Relaxed structures: Cmcm TiSi2(010) on I41/amd Mo2N(101)

8 cells of TiSi2(010) on 5 of Mo2N(101), with [10-2] along [1-3-1]; the film is strained by −1.7% and −3.2% in the plane and +1.6% along its normal. The learned potential PET-MAD placed the film on the substrate, for up to three pairs of terminations. DFT then relaxed up to 6 Å on each side of the interface, with the rest of the substrate held and the rest of the film rigid, and the same atoms of each slab alone.

The strained slab of Cmcm TiSi2(010) alone (64 Si and 32 Ti atoms), relaxed in r2SCAN+rVV10:
96
Lattice="6.3829 4.4924 0 -8.5105 8.9848 0 0 0 25.6" pbc="T T F"
Si 0.761 2.349 7.006
Si -1.234 3.753 6.99
Si 2.223 4.314 6.99
Si 5.681 4.876 6.99
Si -3.228 5.156 7.006
Si 0.229 5.718 7.006
Si 3.686 6.28 7.005
Si -5.223 6.56 6.99
Si -1.765 7.122 6.99
Si 1.692 7.683 6.991
Si -7.218 7.964 7.006
Si -3.76 8.526 7.005
Si -0.303 9.087 7.006
Si -5.755 9.93 6.99
Si -2.297 10.491 6.99
Si -4.292 11.895 7.006
Ti -0.968 2.068 9.124
Ti 2.49 2.63 9.125
Ti -1.5 5.437 9.125
Ti 1.958 5.999 9.125
Ti -5.489 8.245 9.125
Ti -2.032 8.807 9.125
Ti 1.426 9.368 9.125
Ti -2.563 12.176 9.125
Si -2.962 3.472 9.625
Si 0.495 4.033 9.625
Si 3.952 4.595 9.625
Si -3.494 6.841 9.625
Si -0.037 7.403 9.625
Si -7.484 9.649 9.625
Si -4.026 10.211 9.625
Si -0.569 10.772 9.625
Si -1.234 3.753 11.252
Si 2.223 4.314 11.252
Si 5.68 4.876 11.252
Si -5.224 6.56 11.252
Si -1.766 7.122 11.252
Si 1.691 7.683 11.252
Si -5.755 9.93 11.252
Si -2.298 10.491 11.252
Ti 0.76 2.349 11.909
Ti -3.229 5.156 11.909
Ti 0.229 5.718 11.909
Ti 3.686 6.28 11.909
Ti -7.218 7.964 11.909
Ti -3.761 8.526 11.909
Ti -0.303 9.087 11.909
Ti -4.293 11.895 11.909
Si -0.969 2.069 13.903
Si 2.489 2.631 13.903
Si -2.964 3.473 13.906
Si 0.493 4.035 13.906
Si 3.951 4.596 13.906
Si -1.501 5.438 13.903
Si 1.957 6 13.903
Si -3.496 6.842 13.906
Si -0.038 7.404 13.906
Si -5.49 8.246 13.903
Si -2.033 8.808 13.903
Si 1.425 9.369 13.903
Si -7.485 9.65 13.906
Si -4.028 10.212 13.906
Si -0.57 10.773 13.906
Si -2.565 12.177 13.903
Ti -1.234 3.753 15.862
Ti 2.224 4.314 15.862
Ti 5.681 4.876 15.862
Ti -5.223 6.56 15.862
Ti -1.765 7.122 15.862
Ti 1.692 7.683 15.862
Ti -5.755 9.93 15.862
Ti -2.297 10.491 15.862
Si 0.761 2.349 16.604
Si -3.229 5.156 16.604
Si 0.229 5.718 16.604
Si 3.686 6.28 16.604
Si -7.218 7.964 16.604
Si -3.76 8.526 16.604
Si -0.303 9.087 16.604
Si -4.292 11.895 16.604
Si -0.969 2.067 18.348
Si 2.488 2.629 18.348
Si -1.501 5.437 18.348
Si 1.956 5.998 18.348
Si -5.49 8.245 18.348
Si -2.033 8.806 18.348
Si 1.425 9.368 18.348
Si -2.565 12.175 18.348
Ti -2.963 3.471 18.559
Ti 0.494 4.032 18.559
Ti 3.951 4.594 18.559
Ti -3.495 6.84 18.559
Ti -0.038 7.402 18.559
Ti -7.485 9.648 18.559
Ti -4.027 10.209 18.559
Ti -0.57 10.771 18.559
